Relaxed structures from a DFT study of Si substituting for Ti at the coincidence interface of C54 TiSi2(001) with Ru(0001)

They can include metastable forms and reference structures, such as a clean host or a free molecule. Learned potentials proposed many of the starting structures, and made any amorphous part.

A periodic cell (Ru48Si57Ti27), relaxed in r2SCAN with the first 24 atoms held:
132
Lattice="9.5153 0 0 4.7153 8.2648 0 -1.969 -2.0813 23.2306" pbc="T T T"
Ru 2.445 -1.379 18.909
Ru 7.202 -1.379 18.909
Ru 4.803 2.753 18.909
Ru 9.56 2.753 18.909
Ru 0.071 0.02 18.952
Ru 4.828 0.02 18.952
Ru 2.451 1.391 18.99
Ru 7.209 1.391 18.99
Ru 2.429 4.152 18.952
Ru 7.186 4.152 18.952
Ru 4.808 5.523 18.99
Ru 9.566 5.523 18.99
Si -0.658 -1.303 20.881
Si 4.1 -1.303 20.881
Si 1.756 -0.006 20.886
Si 6.514 -0.006 20.886
Si 1.7 2.829 20.881
Si 6.458 2.829 20.881
Si 4.114 4.127 20.886
Si 8.872 4.127 20.886
Ti 4.128 1.396 21.057
Ti 8.885 1.396 21.057
Ti 6.485 5.529 21.057
Ti 11.243 5.529 21.057
Si 0.182 0.08 2.039
Si 4.939 0.08 2.037
Ti 2.596 1.476 2.048
Ti 7.355 1.475 2.047
Si 5.01 2.872 2.044
Si 9.768 2.873 2.044
Si 2.54 4.213 2.037
Si 7.296 4.214 2.038
Ti 4.953 5.608 2.049
Ti 9.712 5.608 2.049
Si 7.366 7.005 2.044
Si 12.125 7.005 2.045
Si 3.818 0.795 4.178
Si 8.573 0.794 4.183
Si 1.364 2.138 4.177
Si 6.125 2.136 4.177
Ti 3.769 3.533 4.181
Ti 8.526 3.532 4.18
Si 6.178 4.926 4.175
Si 10.931 4.926 4.179
Si 3.719 6.272 4.179
Si 8.483 6.273 4.179
Ti 6.128 7.665 4.183
Ti 10.883 7.665 4.18
Si 1.444 0.811 6.312
Si 6.202 0.809 6.307
Si 3.74 2.123 6.32
Si 8.505 2.12 6.312
Ti 6.154 3.533 6.307
Ti 10.915 3.534 6.31
Si 3.819 4.94 6.327
Si 8.554 4.936 6.311
Si 6.096 6.248 6.328
Si 10.864 6.258 6.314
Ti 8.5 7.664 6.312
Ti 13.271 7.655 6.321
Si 2.563 0.039 8.441
Si 7.329 0.026 8.442
Si 7.359 2.877 8.444
Si 4.913 4.114 8.45
Si 9.678 4.169 8.423
Si 9.725 7.005 8.431
Ti 9.726 1.44 8.488
Ti 4.978 1.464 8.481
Si 2.627 2.897 8.452
Ti 7.334 5.593 8.498
Ti 12.08 5.584 8.479
Si 5.013 7.052 8.47
Ti 7.263 1.445 10.508
Ti 2.503 1.465 10.524
Si 4.642 5.561 10.465
Ti 9.601 5.587 10.506
Si 4.867 0.082 10.691
Si 0.113 0.203 10.733
Si 4.903 2.651 10.725
Si 9.637 2.784 10.697
Si 7.317 4.144 10.693
Si 2.354 4.185 10.682
Si 11.911 6.948 10.685
Si 7.34 6.995 10.699
Ru 4.015 4.14 12.424
Ru 6.355 5.537 12.456
Ru 4.01 6.913 12.471
Ru 1.669 0.027 12.596
Ru 6.401 0.029 12.611
Ru 1.63 2.759 12.641
Ru 6.417 2.764 12.617
Ru 8.799 4.149 12.623
Ru 4.016 1.367 12.692
Ru 8.771 1.414 12.701
Ru 11.123 5.525 12.667
Ru 8.787 6.902 12.654
Ru 0.07 -0.002 14.739
Ru 2.43 1.392 14.745
Ru 7.186 1.39 14.746
Ru 4.806 2.785 14.735
Ru 2.448 4.15 14.739
Ru 7.171 4.182 14.719
Ru 4.799 5.52 14.664
Ru 9.556 5.521 14.745
Ru 7.153 6.872 14.72
Ru 11.948 6.901 14.731
Ru 4.832 0.017 14.774
Ru 9.569 2.768 14.773
Ru -0.708 -1.382 16.8
Ru 4.035 -1.372 16.815
Ru 1.661 0.003 16.807
Ru 6.425 0.006 16.815
Ru 4.02 1.392 16.839
Ru 8.778 1.375 16.84
Ru 1.647 2.771 16.817
Ru 6.397 2.774 16.807
Ru 8.766 4.147 16.814
Ru 4.028 4.155 16.799
Ru 6.364 5.519 16.826
Ru 11.141 5.517 16.835
Si 5.329 -1.985 23.15
Ti 2.994 -0.6 23.107
Ti 7.752 -0.599 23.108
Si 0.66 0.781 23.139
Si 5.417 0.781 23.138
Ti 5.351 3.532 23.108
Ti 10.11 3.533 23.107
Si 3.016 4.914 23.141
Si 7.774 4.912 23.139
Si 0.571 -1.986 23.151
Si 2.93 2.147 23.151
Si 7.686 2.147 23.151

A periodic cell (Ru48Si57Ti27), relaxed in r2SCAN with the first 24 atoms held:
132
Lattice="9.5153 0 0 4.7153 8.2648 0 -1.969 -2.0813 23.2306" pbc="T T T"
Ru 2.445 -1.379 18.909
Ru 7.202 -1.379 18.909
Ru 4.803 2.753 18.909
Ru 9.56 2.753 18.909
Ru 0.071 0.02 18.952
Ru 4.828 0.02 18.952
Ru 2.451 1.391 18.99
Ru 7.209 1.391 18.99
Ru 2.429 4.152 18.952
Ru 7.186 4.152 18.952
Ru 4.808 5.523 18.99
Ru 9.566 5.523 18.99
Si -0.658 -1.303 20.881
Si 4.1 -1.303 20.881
Si 1.756 -0.006 20.886
Si 6.514 -0.006 20.886
Si 1.7 2.829 20.881
Si 6.458 2.829 20.881
Si 4.114 4.127 20.886
Si 8.872 4.127 20.886
Ti 4.128 1.396 21.057
Ti 8.885 1.396 21.057
Ti 6.485 5.529 21.057
Ti 11.243 5.529 21.057
Si 0.191 0.075 2.028
Si 4.943 0.075 2.024
Ti 2.6 1.472 2.029
Ti 7.362 1.475 2.043
Si 5.02 2.871 2.038
Si 9.777 2.872 2.035
Si 2.55 4.205 2.03
Si 7.306 4.207 2.034
Ti 4.965 5.6 2.048
Ti 9.722 5.604 2.04
Si 7.374 7.002 2.031
Si 12.133 7.003 2.031
Si 3.838 0.802 4.149
Si 8.582 0.795 4.167
Si 1.387 2.13 4.165
Si 6.118 2.125 4.184
Ti 3.782 3.515 4.182
Ti 8.534 3.523 4.176
Si 6.178 4.905 4.189
Si 10.941 4.913 4.161
Si 3.738 6.277 4.157
Si 8.488 6.26 4.156
Ti 6.142 7.662 4.172
Ti 10.891 7.663 4.166
Si 1.469 0.807 6.298
Si 6.187 0.773 6.309
Si 3.753 2.064 6.321
Si 8.509 2.105 6.3
Ti 10.959 3.524 6.297
Si 3.792 4.944 6.276
Si 8.581 4.935 6.301
Si 6.11 6.264 6.307
Si 10.873 6.254 6.286
Ti 8.503 7.647 6.274
Ti 13.261 7.665 6.29
Ti 6.168 3.507 6.359
Si 2.562 0.023 8.427
Si 9.773 4.237 8.429
Si 4.948 4.379 8.379
Si 9.706 6.969 8.393
Si 5.03 7.059 8.441
Si 7.465 -0.001 8.451
Ti 9.765 1.485 8.461
Si 5.468 1.829 8.484
Si 2.579 2.922 8.469
Si 7.62 3.029 8.455
Ti 7.346 5.616 8.467
Ti 12.104 5.617 8.46
Ti 7.237 1.498 10.446
Ti 2.458 1.478 10.528
Ti 4.87 5.612 10.518
Ti 9.648 5.654 10.511
Si 0.085 0.12 10.682
Si 4.806 0.056 10.655
Si 9.63 2.813 10.689
Si 4.864 2.869 10.698
Si 2.476 4.26 10.7
Si 7.243 4.264 10.699
Si 7.268 6.914 10.697
Si 12.034 6.931 10.688
Ru 6.412 0.03 12.522
Ru 1.659 0.018 12.561
Ru 4.024 1.401 12.578
Ru 1.646 2.782 12.6
Ru 6.411 2.77 12.598
Ru 4.007 4.189 12.617
Ru 8.78 4.167 12.587
Ru 4.008 6.905 12.619
Ru 8.754 6.891 12.64
Ru 8.75 1.399 12.652
Ru 6.365 5.53 12.667
Ru 11.123 5.52 12.668
Ru 0.069 0.026 14.748
Ru 4.827 0.031 14.739
Ru 2.445 1.392 14.706
Ru 7.18 1.389 14.725
Ru 4.808 2.761 14.738
Ru 9.565 2.763 14.743
Ru 7.182 4.148 14.749
Ru 4.788 5.531 14.743
Ru 9.547 5.521 14.742
Ru 11.916 6.913 14.744
Ru 2.423 4.15 14.761
Ru 7.159 6.904 14.756
Ru -0.72 -1.361 16.814
Ru 4.041 -1.363 16.814
Ru 1.659 0.018 16.812
Ru 6.415 0.017 16.812
Ru 4.017 1.387 16.835
Ru 8.771 1.386 16.838
Ru 1.641 2.76 16.811
Ru 6.397 2.763 16.812
Ru 4.018 4.141 16.815
Ru 8.774 4.141 16.814
Ru 6.375 5.518 16.84
Ru 11.133 5.519 16.84
Si 0.574 -1.989 23.143
Si 5.331 -1.987 23.148
Ti 2.996 -0.602 23.101
Ti 7.755 -0.603 23.103
Si 0.663 0.78 23.131
Si 5.42 0.777 23.135
Si 2.929 2.144 23.148
Si 7.688 2.144 23.148
Ti 5.354 3.528 23.103
Ti 10.112 3.53 23.103
Si 3.019 4.907 23.136
Si 7.778 4.909 23.129

A slab (Ru48Si57Ti27), relaxed in r2SCAN with the first 24 atoms held:
132
Lattice="9.5153 0 0 4.7153 8.2648 0 0 0 34.15" pbc="T T F"
Ru 4.803 2.753 12.722
Ru 9.56 2.753 12.722
Ru 7.16 6.886 12.722
Ru 11.917 6.886 12.722
Ru 0.071 0.02 12.765
Ru 4.828 0.02 12.765
Ru 2.451 1.391 12.802
Ru 7.209 1.391 12.802
Ru 2.429 4.152 12.765
Ru 7.186 4.152 12.765
Ru 4.808 5.523 12.802
Ru 9.566 5.523 12.802
Si 1.7 2.829 14.694
Si 6.458 2.829 14.694
Si 4.114 4.127 14.698
Si 8.872 4.127 14.698
Si 4.057 6.962 14.694
Si 8.815 6.962 14.694
Si 6.471 8.259 14.698
Si 11.229 8.259 14.698
Ti 4.128 1.396 14.869
Ti 8.885 1.396 14.869
Ti 6.485 5.529 14.869
Ti 11.243 5.529 14.869
Ru 1.663 0.004 6.504
Ru 6.421 0.003 6.504
Ru 4.032 1.383 6.506
Ru 8.79 1.383 6.506
Ru 1.649 2.764 6.504
Ru 6.407 2.764 6.504
Ru 4.021 4.136 6.504
Ru 8.779 4.136 6.504
Ru 6.39 5.515 6.506
Ru 11.147 5.515 6.506
Ru 4.007 6.897 6.504
Ru 8.765 6.897 6.504
Ru 0.073 0.011 8.526
Ru 4.831 0.011 8.525
Ru 2.446 1.387 8.525
Ru 7.203 1.387 8.525
Ru 4.816 2.761 8.523
Ru 9.574 2.761 8.523
Ru 2.431 4.144 8.526
Ru 7.188 4.143 8.526
Ru 4.803 5.519 8.525
Ru 9.561 5.519 8.525
Ru 7.174 6.894 8.523
Ru 11.932 6.894 8.523
Ru 1.664 0.004 10.62
Ru 6.421 0.004 10.62
Ru 4.027 1.385 10.639
Ru 8.784 1.385 10.638
Ru 1.639 2.765 10.62
Ru 6.396 2.765 10.62
Ru 4.021 4.136 10.619
Ru 8.779 4.136 10.619
Ru 6.384 5.517 10.639
Ru 11.142 5.517 10.639
Ru 3.997 6.897 10.62
Ru 8.754 6.897 10.62
Si 0.667 0.8 16.944
Si 5.424 0.799 16.947
Ti 5.359 3.551 16.916
Ti 10.117 3.551 16.916
Si 3.023 4.928 16.948
Si 7.781 4.93 16.947
Ti 7.717 7.684 16.916
Ti 12.475 7.682 16.916
Si 2.936 2.166 16.959
Si 7.694 2.164 16.959
Si 5.293 6.296 16.955
Si 10.052 6.296 16.958
Si 3.044 0.811 19.079
Si 7.802 0.808 19.077
Si 10.092 2.149 19.073
Si 5.333 2.152 19.075
Ti 2.992 3.546 19.092
Ti 7.749 3.546 19.086
Si 5.405 4.945 19.079
Si 10.165 4.942 19.081
Si 7.695 6.287 19.07
Si 12.453 6.284 19.072
Ti 5.349 7.679 19.077
Ti 10.107 7.679 19.083
Si 4.166 0.093 21.204
Si 8.927 0.086 21.2
Ti 1.808 1.485 21.216
Ti 6.566 1.484 21.208
Si 4.219 2.875 21.225
Si 8.978 2.874 21.209
Si 6.516 4.214 21.209
Si 11.275 4.212 21.225
Ti 4.166 5.603 21.215
Ti 8.924 5.604 21.208
Si 6.566 7.002 21.2
Si 11.327 6.995 21.204
Si 1.795 0.074 23.315
Si 6.544 0.077 23.314
Ti 4.183 1.472 23.348
Ti 8.941 1.477 23.329
Ti 6.553 5.611 23.329
Ti 11.312 5.616 23.346
Si 4.184 7.011 23.316
Si 8.95 7.009 23.314
Si 1.837 2.888 23.372
Si 6.595 2.897 23.362
Si 4.142 4.198 23.37
Si 8.898 4.189 23.36
Si 0.636 0.771 25.444
Si 7.669 2.021 25.449
Si 7.825 5.063 25.447
Si 5.34 6.309 25.445
Ti 7.728 7.656 25.447
Ti 12.48 7.692 25.448
Si 5.438 0.794 25.476
Si 2.975 2.112 25.497
Si 3.005 4.972 25.495
Si 10.056 6.291 25.473
Ti 5.362 3.525 25.568
Ti 10.13 3.559 25.569
Si 7.739 3.543 27.275
Si 10.319 1.936 27.586
Ti 2.995 3.543 27.575
Si 5.189 5.142 27.592
Ti 5.347 7.674 27.611
Si 2.99 0.71 27.706
Si 5.09 1.933 27.659
Si 10.41 5.152 27.651
Si 12.513 6.37 27.705
Ti 10.104 7.673 27.652
Si 7.787 0.549 27.767
Si 7.706 6.531 27.762

A slab (Ru48Si57Ti27), relaxed in r2SCAN with the first 24 atoms held:
132
Lattice="9.5153 0 0 4.7153 8.2648 0 0 0 34.15" pbc="T T F"
Ru 4.803 2.753 12.722
Ru 9.56 2.753 12.722
Ru 7.16 6.886 12.722
Ru 11.917 6.886 12.722
Ru 0.071 0.02 12.765
Ru 4.828 0.02 12.765
Ru 2.451 1.391 12.802
Ru 7.209 1.391 12.802
Ru 2.429 4.152 12.765
Ru 7.186 4.152 12.765
Ru 4.808 5.523 12.802
Ru 9.566 5.523 12.802
Si 1.7 2.829 14.694
Si 6.458 2.829 14.694
Si 4.114 4.127 14.698
Si 8.872 4.127 14.698
Si 4.057 6.962 14.694
Si 8.815 6.962 14.694
Si 6.471 8.259 14.698
Si 11.229 8.259 14.698
Ti 4.128 1.396 14.869
Ti 8.885 1.396 14.869
Ti 6.485 5.529 14.869
Ti 11.243 5.529 14.869
Si 4.802 5.523 4.869
Ru 1.678 0.031 6.508
Ru 6.437 0.012 6.5
Ru 4.013 1.399 6.502
Ru 8.771 1.373 6.502
Ru 6.424 2.735 6.508
Ru 1.664 2.755 6.499
Ru 3.952 4.025 6.455
Ru 8.771 4.159 6.5
Ru 6.521 5.515 6.457
Ru 11.116 5.516 6.51
Ru 8.762 6.877 6.499
Ru 13.451 7.014 6.456
Ru 0.079 0.021 8.529
Ru 4.829 0.012 8.525
Ru 2.446 1.391 8.526
Ru 7.204 1.381 8.526
Ru 4.823 2.755 8.525
Ru 9.571 2.764 8.523
Ru 2.421 4.142 8.527
Ru 7.19 4.136 8.528
Ru 4.802 5.52 8.517
Ru 9.555 5.52 8.526
Ru 7.176 6.899 8.524
Ru 11.919 6.894 8.524
Ru 1.664 0.002 10.628
Ru 6.419 0.003 10.622
Ru 4.027 1.385 10.641
Ru 8.784 1.386 10.641
Ru 1.636 2.766 10.622
Ru 6.397 2.767 10.628
Ru 4.019 4.142 10.611
Ru 8.778 4.136 10.622
Ru 6.377 5.517 10.633
Ru 11.143 5.515 10.648
Ru 3.995 6.895 10.61
Ru 8.753 6.899 10.622
Si 0.665 0.798 16.945
Si 5.423 0.796 16.946
Ti 5.359 3.548 16.915
Ti 10.115 3.551 16.916
Si 3.023 4.928 16.946
Si 7.781 4.931 16.947
Ti 7.716 7.683 16.916
Ti 12.473 7.68 16.915
Si 2.935 2.164 16.958
Si 7.692 2.164 16.956
Si 5.291 6.295 16.957
Si 10.048 6.295 16.957
Si 3.043 0.809 19.082
Si 7.802 0.807 19.075
Si 5.326 2.153 19.074
Si 10.092 2.152 19.073
Ti 2.99 3.545 19.087
Ti 7.747 3.545 19.084
Si 5.404 4.94 19.077
Si 10.166 4.94 19.083
Si 7.692 6.285 19.073
Si 12.451 6.285 19.072
Ti 5.348 7.678 19.08
Ti 10.105 7.677 19.085
Si 4.167 0.095 21.212
Si 8.922 0.087 21.201
Ti 1.805 1.481 21.213
Ti 6.564 1.48 21.204
Si 4.216 2.879 21.228
Si 8.973 2.874 21.21
Si 6.517 4.21 21.21
Si 11.277 4.21 21.228
Ti 4.168 5.602 21.207
Ti 8.922 5.61 21.212
Si 6.568 7.002 21.206
Si 11.325 6.992 21.211
Si 1.799 0.088 23.333
Si 6.547 0.085 23.306
Ti 8.947 1.475 23.335
Si 6.585 2.871 23.346
Si 8.915 4.208 23.341
Ti 6.542 5.604 23.334
Si 4.185 6.998 23.309
Si 8.925 7.009 23.322
Ti 4.165 1.485 23.361
Si 1.85 2.886 23.374
Si 4.121 4.204 23.378
Ti 11.331 5.607 23.363
Si 0.671 0.791 25.439
Si 5.382 0.759 25.438
Si 5.308 6.312 25.422
Si 10.085 6.317 25.434
Ti 12.465 7.635 25.418
Si 7.731 2.097 25.479
Ti 10.072 3.53 25.521
Ti 5.418 3.553 25.519
Si 7.76 4.938 25.459
Ti 7.727 7.695 25.484
Si 3.006 2.311 25.616
Si 2.978 4.83 25.661
Si 5.372 1.942 27.541
Si 5.386 5.148 27.537
Si 10.118 5.139 27.531
Si 7.753 0.694 27.61
Si 3.007 0.931 27.591
Si 9.974 1.941 27.569
Ti 7.719 3.513 27.56
Si 7.722 6.183 27.578
Ti 5.385 7.672 27.584
Ti 10.074 7.67 27.598
Si 12.458 6.402 27.665
